Relaxed surfaces of In3Ta6C4 (R3m)

Miller indices refer to the conventional cell with roughly a = 3.1 Å, c = 69.7 Å. A slab's termination, or an adsorbate's site, needn't be the most stable one. Unless it was free, the lattice is the bulk crystal's, which may come from another functional.

A (0001) slab (4 C, 3 In and 6 Ta atoms), relaxed in r2SCAN with the first 8 atoms held:
13
Lattice="3.1424 0 0 -1.5712 2.7214 0 0 0 35.2305" pbc="T T F"
Ta 1.571 0.907 12.824
C 0 1.814 14.042
Ta 0 0 15.267
Ta 1.571 0.907 17.727
C 0 1.814 18.931
Ta 0 0 20.209
C 1.571 0.907 21.538
Ta 0 1.814 22.871
In 0 0 7.507
In 0 0 10.408
C 0 0 24.149
Ta 1.571 0.907 25.324
In 0 1.814 27.849

A (0001) slab (4 C, 3 In and 6 Ta atoms), relaxed in r2SCAN with the first 8 atoms held:
13
Lattice="3.1424 0 0 -1.5712 2.7214 0 0 0 35.2266" pbc="T T F"
Ta 0 0 12.321
Ta 1.571 0.907 14.781
C 0 1.814 15.985
Ta 0 0 17.263
C 1.571 0.907 18.591
Ta 0 1.814 19.925
C 0 0 21.205
Ta 1.571 0.907 22.378
In 0 0 7.405
Ta 1.571 0.907 9.885
C 0 1.814 11.105
In 0 1.814 24.816
In 0 1.814 27.706

A (0001) slab (4 C, 3 In and 6 Ta atoms), relaxed in RPBE with the first 5 atoms held:
13
Lattice="3.1724 0 0 -1.5862 2.7474 0 0 0 35.4971" pbc="T T F"
In 0 0 6.265
In 0 0 9.244
Ta 1.586 0.916 11.708
C 0 1.832 12.929
Ta 0 0 14.158
Ta 1.586 0.916 16.648
C 0 1.832 17.854
Ta 0 0 19.144
C 1.586 0.916 20.48
Ta 0 1.832 21.817
C 0 0 23.108
Ta 1.586 0.916 24.284
In 0 1.832 26.88

A (0001) slab with CO added as an adsorbate (17 C, 12 In, 1 O and 24 Ta atoms), relaxed in RPBE with the first 32 atoms held:
54
Lattice="6.3448 0 0 -3.1724 5.4947 0 0 0 35.4971" pbc="T T F"
In 0 1.832 6.119
In 3.172 1.832 6.119
In -1.586 4.579 6.119
In 1.586 4.579 6.119
Ta 1.586 0.916 8.712
Ta 4.759 0.916 8.712
Ta 0 3.663 8.712
Ta 3.172 3.663 8.712
C 0 0 9.888
C 3.172 0 9.888
C -1.586 2.747 9.888
C 1.586 2.747 9.888
Ta 0 1.832 11.18
Ta 3.172 1.832 11.18
Ta -1.586 4.579 11.18
Ta 1.586 4.579 11.18
C 1.586 0.916 12.519
C 4.759 0.916 12.519
C 0 3.663 12.519
C 3.172 3.663 12.519
Ta 0 0 13.856
Ta 3.172 0 13.856
Ta -1.586 2.747 13.856
Ta 1.586 2.747 13.856
C 0 1.832 15.145
C 3.172 1.832 15.145
C -1.586 4.579 15.145
C 1.586 4.579 15.145
Ta 1.586 0.916 16.352
Ta 4.759 0.916 16.352
Ta 0 3.663 16.352
Ta 3.172 3.663 16.352
Ta 0 0 18.844
Ta 3.172 0 18.844
Ta -1.586 2.748 18.844
Ta 1.586 2.748 18.844
C 0 1.832 20.072
C 3.172 1.832 20.072
C -1.586 4.579 20.072
C 1.586 4.579 20.072
Ta 1.586 0.916 21.297
Ta 4.758 0.916 21.297
Ta 0 3.663 21.297
Ta 3.172 3.663 21.297
In 0 0 23.759
In 3.172 0 23.759
In -1.586 2.747 23.759
In 1.586 2.747 23.759
In -0.009 0.017 26.761
In 3.164 0.017 26.763
In -1.595 2.764 26.766
In 1.578 2.764 26.764
C -1.978 4.165 31.32
O -2.039 5.172 31.851
